Relaxed structures from a DFT study of SiCl2F2 adsorbed on Si-terminated tetragonal WSi2(112)

They can include metastable forms and reference structures, such as a clean host or a free molecule. Learned potentials proposed many of the starting structures, and made any amorphous part.

A slab (Cl2F2Si61W24), relaxed in rev-vdW-DF2 with the first 48 atoms held:
89
Lattice="12.8777 0 0 -3.2607 9.6582 0 0 0 27.5" pbc="T T F"
Si 3.079 3.092 6
Si 9.518 3.092 6
Si -0.154 6.311 6
Si 6.285 6.311 6
Si 3.051 9.531 6
Si 9.49 9.531 6
Si 5.51 2.3 6.67
Si 11.949 2.3 6.67
Si 2.276 5.519 6.67
Si 8.715 5.519 6.67
Si -0.957 8.739 6.67
Si 5.482 8.739 6.67
W 1.479 1.485 7.322
W 7.918 1.485 7.322
W 4.685 4.705 7.322
W 11.124 4.705 7.322
W 1.451 7.924 7.322
W 7.89 7.924 7.322
Si 3.887 0.671 7.973
Si 10.326 0.671 7.973
Si 0.654 3.89 7.973
Si 7.093 3.89 7.973
Si 3.86 7.109 7.973
Si 10.299 7.109 7.973
Si 3.085 3.098 8.643
Si 9.524 3.098 8.643
Si -0.148 6.317 8.643
Si 6.29 6.317 8.643
Si 3.057 9.537 8.643
Si 9.496 9.537 8.643
W 5.493 2.283 9.294
W 11.932 2.283 9.294
W 2.26 5.503 9.294
W 8.699 5.503 9.294
W -0.973 8.722 9.294
W 5.465 8.722 9.294
Si 1.462 1.468 9.946
Si 7.901 1.468 9.946
Si 4.668 4.688 9.946
Si 11.107 4.688 9.946
Si 1.435 7.907 9.946
Si 7.874 7.907 9.946
Si 3.893 0.676 10.616
Si 10.332 0.676 10.616
Si 0.66 3.896 10.616
Si 7.099 3.896 10.616
Si 3.866 7.115 10.616
Si 10.304 7.115 10.616
W 3.077 3.09 11.269
W 9.516 3.09 11.27
W -0.156 6.308 11.271
W 6.283 6.309 11.271
W 3.05 9.528 11.271
W 9.488 9.528 11.269
Si 5.505 2.299 11.881
Si 11.943 2.299 11.882
Si 2.271 5.518 11.882
Si 8.71 5.518 11.881
Si -0.963 8.739 11.875
Si 5.477 8.738 11.882
Si 1.464 1.454 12.765
Si 7.904 1.455 12.764
Si 4.672 4.675 12.761
Si 11.109 4.674 12.762
Si 1.439 7.893 12.759
Si 7.876 7.894 12.764
W 3.917 0.705 13.175
W 10.356 0.704 13.178
W 0.685 3.922 13.178
W 7.123 3.924 13.177
W 3.89 7.143 13.178
W 10.329 7.143 13.177
Si 3.088 3.051 13.881
Si 9.527 3.052 13.886
Si -0.144 6.265 13.888
Si 6.293 6.272 13.887
Si 3.058 9.491 13.888
Si 9.499 9.489 13.885
Si -0.726 2.211 14.388
Si 5.707 2.218 14.387
Si 2.485 5.428 14.388
Si 8.913 5.436 14.387
Si -0.746 8.643 14.37
Si 5.679 8.657 14.388
F 1.441 0.708 17.189
F 2.948 2.778 17.2
Cl 4.301 0.215 17.776
Si 2.667 1.395 17.922
Cl 2.165 1.747 19.847

A slab (Cl2F2Si61W24), relaxed in rev-vdW-DF2 with the first 48 atoms held:
89
Lattice="12.8777 0 0 -3.2607 9.6582 0 0 0 27.5" pbc="T T F"
Si 3.079 3.092 6
Si 9.518 3.092 6
Si -0.154 6.311 6
Si 6.285 6.311 6
Si 3.051 9.531 6
Si 9.49 9.531 6
Si 5.51 2.3 6.67
Si 11.949 2.3 6.67
Si 2.276 5.519 6.67
Si 8.715 5.519 6.67
Si -0.957 8.739 6.67
Si 5.482 8.739 6.67
W 1.479 1.485 7.322
W 7.918 1.485 7.322
W 4.685 4.705 7.322
W 11.124 4.705 7.322
W 1.451 7.924 7.322
W 7.89 7.924 7.322
Si 3.887 0.671 7.973
Si 10.326 0.671 7.973
Si 0.654 3.89 7.973
Si 7.093 3.89 7.973
Si 3.86 7.109 7.973
Si 10.299 7.109 7.973
Si 3.085 3.098 8.643
Si 9.524 3.098 8.643
Si -0.148 6.317 8.643
Si 6.29 6.317 8.643
Si 3.057 9.537 8.643
Si 9.496 9.537 8.643
W 5.493 2.283 9.294
W 11.932 2.283 9.294
W 2.26 5.503 9.294
W 8.699 5.503 9.294
W -0.973 8.722 9.294
W 5.465 8.722 9.294
Si 1.462 1.468 9.946
Si 7.901 1.468 9.946
Si 4.668 4.688 9.946
Si 11.107 4.688 9.946
Si 1.435 7.907 9.946
Si 7.874 7.907 9.946
Si 3.893 0.676 10.616
Si 10.332 0.676 10.616
Si 0.66 3.896 10.616
Si 7.099 3.896 10.616
Si 3.866 7.115 10.616
Si 10.304 7.115 10.616
W 3.078 3.089 11.271
W 9.515 3.09 11.271
W -0.156 6.31 11.27
W 6.283 6.309 11.27
W 3.049 9.529 11.27
W 9.489 9.528 11.271
Si 5.504 2.299 11.882
Si 11.942 2.3 11.875
Si 2.272 5.519 11.88
Si 8.711 5.518 11.881
Si -0.962 8.737 11.883
Si 5.476 8.738 11.881
Si 1.466 1.455 12.761
Si 7.904 1.457 12.765
Si 4.671 4.675 12.764
Si 11.109 4.675 12.768
Si 1.437 7.896 12.762
Si 7.876 7.894 12.762
W 3.917 0.703 13.179
W 10.356 0.703 13.176
W 0.685 3.923 13.17
W 7.123 3.923 13.178
W 3.889 7.143 13.177
W 10.329 7.142 13.178
Si 3.085 3.055 13.886
Si 9.528 3.053 13.889
Si -0.144 6.272 13.884
Si 6.292 6.273 13.886
Si 3.06 9.493 13.886
Si 9.498 9.488 13.889
Si -0.73 2.214 14.369
Si 5.699 2.222 14.39
Si 2.462 5.444 14.385
Si 8.902 5.443 14.387
Si -0.765 8.659 14.393
Si 5.674 8.661 14.386
Cl -1.255 5.108 17.244
Cl 1.628 3.415 17.633
F 11.813 2.204 17.751
Si -0.325 3.551 18.141
F -0.439 3.717 19.711

A slab (Cl2F2Si61W24), relaxed in rev-vdW-DF2 with the first 48 atoms held:
89
Lattice="12.8777 0 0 -3.2607 9.6582 0 0 0 27.5" pbc="T T F"
Si 3.079 3.092 6
Si 9.518 3.092 6
Si -0.154 6.311 6
Si 6.285 6.311 6
Si 3.051 9.531 6
Si 9.49 9.531 6
Si 5.51 2.3 6.67
Si 11.949 2.3 6.67
Si 2.276 5.519 6.67
Si 8.715 5.519 6.67
Si -0.957 8.739 6.67
Si 5.482 8.739 6.67
W 1.479 1.485 7.322
W 7.918 1.485 7.322
W 4.685 4.705 7.322
W 11.124 4.705 7.322
W 1.451 7.924 7.322
W 7.89 7.924 7.322
Si 3.887 0.671 7.973
Si 10.326 0.671 7.973
Si 0.654 3.89 7.973
Si 7.093 3.89 7.973
Si 3.86 7.109 7.973
Si 10.299 7.109 7.973
Si 3.085 3.098 8.643
Si 9.524 3.098 8.643
Si -0.148 6.317 8.643
Si 6.29 6.317 8.643
Si 3.057 9.537 8.643
Si 9.496 9.537 8.643
W 5.493 2.283 9.294
W 11.932 2.283 9.294
W 2.26 5.503 9.294
W 8.699 5.503 9.294
W -0.973 8.722 9.294
W 5.465 8.722 9.294
Si 1.462 1.468 9.946
Si 7.901 1.468 9.946
Si 4.668 4.688 9.946
Si 11.107 4.688 9.946
Si 1.435 7.907 9.946
Si 7.874 7.907 9.946
Si 3.893 0.676 10.616
Si 10.332 0.676 10.616
Si 0.66 3.896 10.616
Si 7.099 3.896 10.616
Si 3.866 7.115 10.616
Si 10.304 7.115 10.616
W 3.077 3.09 11.271
W 9.516 3.09 11.271
W -0.156 6.309 11.271
W 6.283 6.309 11.27
W 3.05 9.528 11.27
W 9.488 9.529 11.271
Si 5.504 2.3 11.878
Si 11.943 2.299 11.882
Si 2.271 5.519 11.882
Si 8.71 5.519 11.881
Si -0.962 8.738 11.876
Si 5.478 8.737 11.882
Si 1.463 1.456 12.762
Si 7.905 1.456 12.76
Si 4.67 4.675 12.763
Si 11.11 4.676 12.764
Si 1.438 7.894 12.767
Si 7.875 7.895 12.765
W 3.917 0.704 13.174
W 10.356 0.704 13.178
W 0.684 3.923 13.178
W 7.123 3.923 13.177
W 3.891 7.142 13.177
W 10.328 7.143 13.176
Si 3.088 3.05 13.888
Si 9.526 3.053 13.886
Si -0.144 6.273 13.889
Si 6.294 6.274 13.886
Si 3.06 9.492 13.885
Si 9.498 9.492 13.887
Si -0.738 2.221 14.389
Si 5.704 2.219 14.38
Si 2.476 5.433 14.389
Si 8.909 5.44 14.387
Si -0.772 8.664 14.371
Si 5.669 8.662 14.391
Cl 1.977 8.214 17.202
F 4.203 1.321 17.406
F -0.771 9.118 17.816
Si 0.732 9.554 18.066
Cl 4.314 0.039 20.056

A slab (Cl2F2Si61W24), relaxed in rev-vdW-DF2 with the first 48 atoms held:
89
Lattice="12.8777 0 0 -3.2607 9.6582 0 0 0 27.5" pbc="T T F"
Si 3.079 3.092 6
Si 9.518 3.092 6
Si -0.154 6.311 6
Si 6.285 6.311 6
Si 3.051 9.531 6
Si 9.49 9.531 6
Si 5.51 2.3 6.67
Si 11.949 2.3 6.67
Si 2.276 5.519 6.67
Si 8.715 5.519 6.67
Si -0.957 8.739 6.67
Si 5.482 8.739 6.67
W 1.479 1.485 7.322
W 7.918 1.485 7.322
W 4.685 4.705 7.322
W 11.124 4.705 7.322
W 1.451 7.924 7.322
W 7.89 7.924 7.322
Si 3.887 0.671 7.973
Si 10.326 0.671 7.973
Si 0.654 3.89 7.973
Si 7.093 3.89 7.973
Si 3.86 7.109 7.973
Si 10.299 7.109 7.973
Si 3.085 3.098 8.643
Si 9.524 3.098 8.643
Si -0.148 6.317 8.643
Si 6.29 6.317 8.643
Si 3.057 9.537 8.643
Si 9.496 9.537 8.643
W 5.493 2.283 9.294
W 11.932 2.283 9.294
W 2.26 5.503 9.294
W 8.699 5.503 9.294
W -0.973 8.722 9.294
W 5.465 8.722 9.294
Si 1.462 1.468 9.946
Si 7.901 1.468 9.946
Si 4.668 4.688 9.946
Si 11.107 4.688 9.946
Si 1.435 7.907 9.946
Si 7.874 7.907 9.946
Si 3.893 0.676 10.616
Si 10.332 0.676 10.616
Si 0.66 3.896 10.616
Si 7.099 3.896 10.616
Si 3.866 7.115 10.616
Si 10.304 7.115 10.616
W 3.077 3.09 11.27
W 9.516 3.09 11.271
W -0.156 6.308 11.271
W 6.283 6.309 11.27
W 3.05 9.528 11.27
W 9.488 9.529 11.271
Si 5.505 2.3 11.879
Si 11.943 2.299 11.882
Si 2.271 5.519 11.883
Si 8.71 5.519 11.881
Si -0.962 8.738 11.875
Si 5.477 8.737 11.882
Si 1.463 1.457 12.762
Si 7.905 1.456 12.761
Si 4.67 4.676 12.764
Si 11.11 4.676 12.764
Si 1.438 7.894 12.766
Si 7.875 7.895 12.764
W 3.917 0.704 13.172
W 10.356 0.704 13.178
W 0.684 3.923 13.179
W 7.123 3.923 13.177
W 3.89 7.143 13.178
W 10.328 7.143 13.176
Si 3.088 3.05 13.886
Si 9.526 3.053 13.886
Si -0.145 6.273 13.89
Si 6.294 6.273 13.886
Si 3.059 9.492 13.884
Si 9.498 9.492 13.888
Si -0.737 2.221 14.389
Si 5.706 2.217 14.383
Si 2.472 5.436 14.39
Si 8.91 5.439 14.386
Si -0.773 8.666 14.37
Si 5.671 8.661 14.391
Cl 1.988 8.312 17.219
Cl 3.76 1.632 17.679
F -0.886 8.683 17.795
Si 0.514 9.327 18.164
F 0.706 9.183 19.728

A slab (Cl2F2Si61W24), relaxed in rev-vdW-DF2 with the first 48 atoms held:
89
Lattice="12.8777 0 0 -3.2607 9.6582 0 0 0 27.5" pbc="T T F"
Si 3.079 3.092 6
Si 9.518 3.092 6
Si -0.154 6.311 6
Si 6.285 6.311 6
Si 3.051 9.531 6
Si 9.49 9.531 6
Si 5.51 2.3 6.67
Si 11.949 2.3 6.67
Si 2.276 5.519 6.67
Si 8.715 5.519 6.67
Si -0.957 8.739 6.67
Si 5.482 8.739 6.67
W 1.479 1.485 7.322
W 7.918 1.485 7.322
W 4.685 4.705 7.322
W 11.124 4.705 7.322
W 1.451 7.924 7.322
W 7.89 7.924 7.322
Si 3.887 0.671 7.973
Si 10.326 0.671 7.973
Si 0.654 3.89 7.973
Si 7.093 3.89 7.973
Si 3.86 7.109 7.973
Si 10.299 7.109 7.973
Si 3.085 3.098 8.643
Si 9.524 3.098 8.643
Si -0.148 6.317 8.643
Si 6.29 6.317 8.643
Si 3.057 9.537 8.643
Si 9.496 9.537 8.643
W 5.493 2.283 9.294
W 11.932 2.283 9.294
W 2.26 5.503 9.294
W 8.699 5.503 9.294
W -0.973 8.722 9.294
W 5.465 8.722 9.294
Si 1.462 1.468 9.946
Si 7.901 1.468 9.946
Si 4.668 4.688 9.946
Si 11.107 4.688 9.946
Si 1.435 7.907 9.946
Si 7.874 7.907 9.946
Si 3.893 0.676 10.616
Si 10.332 0.676 10.616
Si 0.66 3.896 10.616
Si 7.099 3.896 10.616
Si 3.866 7.115 10.616
Si 10.304 7.115 10.616
W 3.076 3.09 11.27
W 9.516 3.09 11.271
W -0.156 6.31 11.271
W 6.283 6.309 11.269
W 3.05 9.528 11.268
W 9.489 9.529 11.27
Si 5.505 2.298 11.876
Si 11.943 2.299 11.882
Si 2.271 5.519 11.883
Si 8.711 5.519 11.881
Si -0.962 8.737 11.882
Si 5.477 8.738 11.88
Si 1.464 1.457 12.763
Si 7.903 1.457 12.768
Si 4.668 4.677 12.762
Si 11.109 4.676 12.766
Si 1.438 7.896 12.768
Si 7.875 7.895 12.765
W 3.916 0.705 13.174
W 10.356 0.703 13.177
W 0.684 3.923 13.178
W 7.123 3.923 13.176
W 3.891 7.141 13.174
W 10.329 7.142 13.178
Si 3.084 3.057 13.887
Si 9.525 3.054 13.888
Si -0.146 6.276 13.888
Si 6.293 6.274 13.885
Si 3.062 9.498 13.879
Si 9.498 9.493 13.885
Si -0.743 2.224 14.389
Si 5.672 2.245 14.373
Si 2.46 5.449 14.393
Si 8.9 5.444 14.39
Si -0.774 8.67 14.391
Si 5.665 8.664 14.385
Cl 2.257 8.36 17.299
Cl 7.797 1.153 17.442
F 4.882 1.559 17.689
Si 5.993 0.502 18.088
F 6.011 0.397 19.667
